Relaxed crystal structures

PtZr7O16 (P1), relaxed in r2SCAN:
{"group": "P1", "cell": {"a": 7.202, "b": 7.439, "c": 7.433, "alpha": 87.72, "beta": 123.9, "gamma": 65.9}, "sites": [["Pt", "1a", 0.9534, 0.6903, 0.3815], ["Zr", "1a", 0.4881, 0.1167, 0.8203], ["Zr", "1a", 0.4866, 0.5878, 0.8639], ["Zr", "1a", -0.0677, 0.1555, 0.3661], ["Zr", "1a", -0.063, 0.1885, 0.8334], ["Zr", "1a", 0.4764, 0.6294, 0.3185], ["Zr", "1a", 0.4826, 0.0877, 0.3556], ["Zr", "1a", -0.068, 0.6472, 0.8826], ["O", "1a", 0.6647, 0.5173, 0.6817], ["O", "1a", 0.1409, 0.1481, 0.72], ["O", "1a", 0.1404, 0.8339, 0.5435], ["O", "1a", 0.616, 0.7905, 0.878], ["O", "1a", 0.2682, 0.9461, 0.1525], ["O", "1a", 0.7557, 0.524, 0.2466], ["O", "1a", 0.7646, 0.7427, 0.518], ["O", "1a", 0.2707, 0.63, 0.9734], ["O", "1a", 0.6636, 1.0071, 0.1797], ["O", "1a", 0.125, 0.655, 0.2303], ["O", "1a", 0.1503, 0.3288, 0.0442], ["O", "1a", 0.6523, 0.2782, 0.4198], ["O", "1a", 0.2791, 0.4385, 0.6529], ["O", "1a", 0.7582, 0.0077, 0.7496], ["O", "1a", 0.7489, 0.2524, 0.0109], ["O", "1a", 0.2658, 0.1352, 0.4592]]}

RhZr7O16 (P1), relaxed in r2SCAN:
{"group": "P1", "cell": {"a": 7.075, "b": 7.393, "c": 7.284, "alpha": 86.83, "beta": 119, "gamma": 62.04}, "sites": [["Rh", "1a", 0.9687, 0.6782, 0.3928], ["Zr", "1a", 0.4907, 0.1255, 0.8339], ["Zr", "1a", 0.4986, 0.6005, 0.8645], ["Zr", "1a", -0.0035, 0.1505, 0.3753], ["Zr", "1a", -0.0009, 0.1357, 0.895], ["Zr", "1a", 0.5072, 0.6178, 0.3516], ["Zr", "1a", 0.507, 0.0997, 0.3689], ["Zr", "1a", -0.0068, 0.6425, 0.8878], ["O", "1a", 0.6641, 0.4651, 0.6798], ["O", "1a", 0.1507, 0.1302, 0.7237], ["O", "1a", 0.1401, 0.8324, 0.5366], ["O", "1a", 0.6413, 0.781, 0.8507], ["O", "1a", 0.2484, 0.9653, 0.2427], ["O", "1a", 0.7689, 0.5294, 0.251], ["O", "1a", 0.7544, 0.7468, 0.5257], ["O", "1a", 0.2591, 0.7289, 0.9802], ["O", "1a", 0.6421, 0.9646, 0.164], ["O", "1a", 0.1395, 0.6352, 0.2395], ["O", "1a", 0.163, 0.3215, 0.0385], ["O", "1a", 0.642, 0.2865, 0.3564], ["O", "1a", 0.2451, 0.4715, 0.7225], ["O", "1a", 0.7601, 0.0267, 0.7455], ["O", "1a", 0.7407, 0.2513, 0.0229], ["O", "1a", 0.2749, 0.2111, 0.4776]]}

AgZr7O16 (P1), relaxed in r2SCAN:
{"group": "P1", "cell": {"a": 7.058, "b": 7.29, "c": 7.346, "alpha": 87.34, "beta": 118.57, "gamma": 61.72}, "sites": [["Ag", "1a", 0.9545, 0.6782, 0.3729], ["Zr", "1a", 0.4842, 0.1322, 0.8305], ["Zr", "1a", 0.5017, 0.5915, 0.8694], ["Zr", "1a", -0.0003, 0.1522, 0.3789], ["Zr", "1a", 0.0173, 0.1218, 0.9127], ["Zr", "1a", 0.5048, 0.6154, 0.3584], ["Zr", "1a", 0.4992, 0.1056, 0.3753], ["Zr", "1a", 0.0002, 0.6489, 0.8851], ["O", "1a", 0.6406, 0.4613, 0.6719], ["O", "1a", 0.1221, 0.1523, 0.7057], ["O", "1a", 0.1232, 0.8318, 0.5369], ["O", "1a", 0.6283, 0.7877, 0.8411], ["O", "1a", 0.255, 0.9657, 0.2715], ["O", "1a", 0.7592, 0.5274, 0.238], ["O", "1a", 0.755, 0.741, 0.5221], ["O", "1a", 0.2561, 0.7584, 0.9838], ["O", "1a", 0.5508, 0.9976, 0.1286], ["O", "1a", 0.1262, 0.6594, 0.2142], ["O", "1a", 0.1282, 0.3331, 0.0466], ["O", "1a", 0.6275, 0.2925, 0.3375], ["O", "1a", 0.2611, 0.4641, 0.7931], ["O", "1a", 0.7577, 0.0272, 0.7378], ["O", "1a", 0.7554, 0.2332, 0.0282], ["O", "1a", 0.2627, 0.2414, 0.4813]]}

AgZr7O16 (P1), relaxed in PBE0:
{"group": "P1", "cell": {"a": 6.988, "b": 7.256, "c": 7.352, "alpha": 87.66, "beta": 118.35, "gamma": 61.85}, "sites": [["Ag", "1a", 0.9564, 0.6747, 0.3717], ["Zr", "1a", 0.4692, 0.1368, 0.8243], ["Zr", "1a", 0.5037, 0.5853, 0.872], ["Zr", "1a", -0.0062, 0.1493, 0.3766], ["Zr", "1a", 0.0269, 0.1151, 0.9171], ["Zr", "1a", 0.5053, 0.6108, 0.3599], ["Zr", "1a", 0.5, 0.0992, 0.3826], ["Zr", "1a", -0.0047, 0.6587, 0.8837], ["O", "1a", 0.642, 0.4646, 0.6745], ["O", "1a", 0.101, 0.1627, 0.6904], ["O", "1a", 0.1183, 0.8281, 0.5344], ["O", "1a", 0.6279, 0.7904, 0.8542], ["O", "1a", 0.2535, 0.9605, 0.2789], ["O", "1a", 0.7589, 0.5247, 0.2358], ["O", "1a", 0.7552, 0.742, 0.5159], ["O", "1a", 0.2563, 0.7603, 0.9847], ["O", "1a", 0.4606, 1.0371, 0.0927], ["O", "1a", 0.1297, 0.6512, 0.2158], ["O", "1a", 0.1265, 0.3328, 0.0538], ["O", "1a", 0.623, 0.2875, 0.3356], ["O", "1a", 0.2613, 0.4632, 0.8055], ["O", "1a", 0.76, 0.0225, 0.7404], ["O", "1a", 0.7544, 0.2281, 0.0256], ["O", "1a", 0.2646, 0.2368, 0.4863]]}

PtZr7O16 (P1), relaxed in r2SCAN:
{"group": "P1", "cell": {"a": 7.026, "b": 7.262, "c": 7.34, "alpha": 86.77, "beta": 118.43, "gamma": 62.44}, "sites": [["Pt", "1a", 0.9504, 0.6882, 0.3684], ["Zr", "1a", 0.4842, 0.1304, 0.8318], ["Zr", "1a", 0.505, 0.5897, 0.8716], ["Zr", "1a", -0.0002, 0.1533, 0.3782], ["Zr", "1a", 0.0179, 0.1229, 0.9126], ["Zr", "1a", 0.5139, 0.6137, 0.3584], ["Zr", "1a", 0.497, 0.1067, 0.3696], ["Zr", "1a", -0.0031, 0.6492, 0.8794], ["O", "1a", 0.6359, 0.4647, 0.6681], ["O", "1a", 0.1133, 0.1613, 0.7013], ["O", "1a", 0.1167, 0.8346, 0.5362], ["O", "1a", 0.6235, 0.7905, 0.8355], ["O", "1a", 0.253, 0.9584, 0.2722], ["O", "1a", 0.7677, 0.5298, 0.2392], ["O", "1a", 0.7602, 0.741, 0.5194], ["O", "1a", 0.2587, 0.755, 0.9869], ["O", "1a", 0.546, 0.9973, 0.1246], ["O", "1a", 0.1227, 0.6519, 0.2217], ["O", "1a", 0.1144, 0.3425, 0.0488], ["O", "1a", 0.622, 0.2974, 0.3323], ["O", "1a", 0.2619, 0.4626, 0.7947], ["O", "1a", 0.7617, 0.0259, 0.7384], ["O", "1a", 0.7555, 0.2326, 0.0286], ["O", "1a", 0.2691, 0.2333, 0.4826]]}

PdZr7O16 (P1), relaxed in r2SCAN:
{"group": "P1", "cell": {"a": 7.063, "b": 7.388, "c": 7.291, "alpha": 86.86, "beta": 118.94, "gamma": 62.18}, "sites": [["Pd", "1a", 0.9577, 0.6834, 0.3942], ["Zr", "1a", 0.4895, 0.1271, 0.8319], ["Zr", "1a", 0.4968, 0.5989, 0.8638], ["Zr", "1a", -0.0038, 0.1526, 0.3754], ["Zr", "1a", 0.0026, 0.1332, 0.898], ["Zr", "1a", 0.4997, 0.6174, 0.3529], ["Zr", "1a", 0.5054, 0.1014, 0.3683], ["Zr", "1a", -0.0051, 0.6438, 0.8956], ["O", "1a", 0.6605, 0.463, 0.6785], ["O", "1a", 0.1471, 0.1319, 0.7204], ["O", "1a", 0.1291, 0.8352, 0.536], ["O", "1a", 0.6367, 0.7811, 0.8462], ["O", "1a", 0.2489, 0.9655, 0.2463], ["O", "1a", 0.769, 0.5305, 0.2558], ["O", "1a", 0.7545, 0.7473, 0.5286], ["O", "1a", 0.2589, 0.733, 0.9793], ["O", "1a", 0.6297, 0.9678, 0.1558], ["O", "1a", 0.1363, 0.6412, 0.2331], ["O", "1a", 0.1597, 0.3219, 0.0377], ["O", "1a", 0.6386, 0.2884, 0.3508], ["O", "1a", 0.2501, 0.4684, 0.7252], ["O", "1a", 0.7592, 0.028, 0.7448], ["O", "1a", 0.7429, 0.2516, 0.0248], ["O", "1a", 0.2734, 0.2138, 0.4761]]}

Zr7TaO16 (P1), relaxed in r2SCAN:
{"group": "P1", "cell": {"a": 7.145, "b": 7.29, "c": 7.309, "alpha": 87.61, "beta": 119.16, "gamma": 60.96}, "sites": [["Ta", "1a", 1.001, 0.6342, 0.4035], ["Zr", "1a", 0.4993, 0.1181, 0.8517], ["Zr", "1a", 0.4948, 0.6023, 0.8633], ["Zr", "1a", 0.0002, 0.1519, 0.3814], ["Zr", "1a", 0.002, 0.1308, 0.9014], ["Zr", "1a", 0.5026, 0.6176, 0.3519], ["Zr", "1a", 0.5032, 0.1014, 0.3698], ["Zr", "1a", -0.0027, 0.648, 0.8843], ["O", "1a", 0.6506, 0.4626, 0.6737], ["O", "1a", 0.1428, 0.1422, 0.7193], ["O", "1a", 0.131, 0.828, 0.5367], ["O", "1a", 0.6326, 0.7853, 0.8432], ["O", "1a", 0.2497, 0.9708, 0.2643], ["O", "1a", 0.7543, 0.5321, 0.2391], ["O", "1a", 0.7539, 0.7406, 0.5239], ["O", "1a", 0.2495, 0.7572, 0.9764], ["O", "1a", 0.6569, 0.9547, 0.177], ["O", "1a", 0.1328, 0.6447, 0.2216], ["O", "1a", 0.15, 0.3218, 0.0408], ["O", "1a", 0.6393, 0.2849, 0.3501], ["O", "1a", 0.242, 0.4742, 0.7573], ["O", "1a", 0.7482, 0.0298, 0.739], ["O", "1a", 0.7466, 0.2446, 0.0253], ["O", "1a", 0.2472, 0.2679, 0.4692]]}

Zr7NbO16 (P1), relaxed in r2SCAN:
{"group": "P1", "cell": {"a": 7.155, "b": 7.295, "c": 7.312, "alpha": 87.48, "beta": 119.13, "gamma": 60.96}, "sites": [["Nb", "1a", 0.9974, 0.6375, 0.4006], ["Zr", "1a", 0.4977, 0.12, 0.8503], ["Zr", "1a", 0.4973, 0.602, 0.8666], ["Zr", "1a", 0.0011, 0.1514, 0.3822], ["Zr", "1a", 0.0015, 0.1311, 0.9012], ["Zr", "1a", 0.5028, 0.6167, 0.3526], ["Zr", "1a", 0.5023, 0.1014, 0.3699], ["Zr", "1a", -0.0014, 0.6483, 0.8841], ["O", "1a", 0.6458, 0.4622, 0.6734], ["O", "1a", 0.142, 0.1439, 0.7195], ["O", "1a", 0.1324, 0.8286, 0.5377], ["O", "1a", 0.6342, 0.7849, 0.8453], ["O", "1a", 0.2493, 0.9709, 0.2628], ["O", "1a", 0.7514, 0.5316, 0.2387], ["O", "1a", 0.752, 0.7406, 0.5265], ["O", "1a", 0.2492, 0.7578, 0.9757], ["O", "1a", 0.6471, 0.958, 0.1736], ["O", "1a", 0.1395, 0.6397, 0.2232], ["O", "1a", 0.1465, 0.3241, 0.0388], ["O", "1a", 0.6416, 0.2822, 0.3522], ["O", "1a", 0.2458, 0.4753, 0.7571], ["O", "1a", 0.7489, 0.0296, 0.7406], ["O", "1a", 0.7478, 0.2433, 0.0274], ["O", "1a", 0.2487, 0.264, 0.4698]]}

Zr7IrO16 (P1), relaxed in r2SCAN:
{"group": "P1", "cell": {"a": 7.095, "b": 7.398, "c": 7.293, "alpha": 86.81, "beta": 119.03, "gamma": 62.02}, "sites": [["Ir", "1a", 0.9662, 0.6793, 0.394], ["Zr", "1a", 0.4899, 0.1263, 0.8337], ["Zr", "1a", 0.5, 0.6001, 0.8662], ["Zr", "1a", -0.0036, 0.1507, 0.3761], ["Zr", "1a", -0.0015, 0.1363, 0.8945], ["Zr", "1a", 0.5035, 0.6178, 0.3516], ["Zr", "1a", 0.5047, 0.1008, 0.3683], ["Zr", "1a", -0.0074, 0.6445, 0.8913], ["O", "1a", 0.6615, 0.4648, 0.6795], ["O", "1a", 0.1487, 0.1332, 0.7231], ["O", "1a", 0.1426, 0.8325, 0.5374], ["O", "1a", 0.6406, 0.7815, 0.8513], ["O", "1a", 0.2483, 0.9659, 0.2421], ["O", "1a", 0.7677, 0.5306, 0.2523], ["O", "1a", 0.7533, 0.746, 0.527], ["O", "1a", 0.2588, 0.7292, 0.9792], ["O", "1a", 0.6372, 0.9651, 0.1614], ["O", "1a", 0.1384, 0.6375, 0.238], ["O", "1a", 0.1602, 0.3232, 0.038], ["O", "1a", 0.642, 0.2854, 0.3563], ["O", "1a", 0.2465, 0.4717, 0.7209], ["O", "1a", 0.7592, 0.0273, 0.7457], ["O", "1a", 0.7409, 0.2509, 0.0244], ["O", "1a", 0.2743, 0.2111, 0.4773]]}

AuZr7O16 (P1), relaxed in r2SCAN:
{"group": "P1", "cell": {"a": 7.053, "b": 7.288, "c": 7.346, "alpha": 87.2, "beta": 118.55, "gamma": 61.94}, "sites": [["Au", "1a", 0.9506, 0.6827, 0.373], ["Zr", "1a", 0.4846, 0.132, 0.8319], ["Zr", "1a", 0.5035, 0.5908, 0.8723], ["Zr", "1a", -0.0001, 0.1523, 0.3808], ["Zr", "1a", 0.0174, 0.1226, 0.914], ["Zr", "1a", 0.5028, 0.6159, 0.3596], ["Zr", "1a", 0.4965, 0.1082, 0.3743], ["Zr", "1a", 0.0002, 0.6481, 0.8881], ["O", "1a", 0.6376, 0.4623, 0.6719], ["O", "1a", 0.121, 0.1538, 0.7068], ["O", "1a", 0.1231, 0.8311, 0.5365], ["O", "1a", 0.6268, 0.7887, 0.8408], ["O", "1a", 0.2554, 0.9652, 0.273], ["O", "1a", 0.7622, 0.5298, 0.2407], ["O", "1a", 0.7568, 0.7407, 0.5226], ["O", "1a", 0.2572, 0.7575, 0.986], ["O", "1a", 0.5515, 0.9981, 0.1295], ["O", "1a", 0.1268, 0.6562, 0.2188], ["O", "1a", 0.1217, 0.3365, 0.0475], ["O", "1a", 0.6266, 0.2942, 0.3371], ["O", "1a", 0.2624, 0.4633, 0.7967], ["O", "1a", 0.7579, 0.0277, 0.7387], ["O", "1a", 0.7558, 0.2334, 0.0306], ["O", "1a", 0.2638, 0.2393, 0.4831]]}
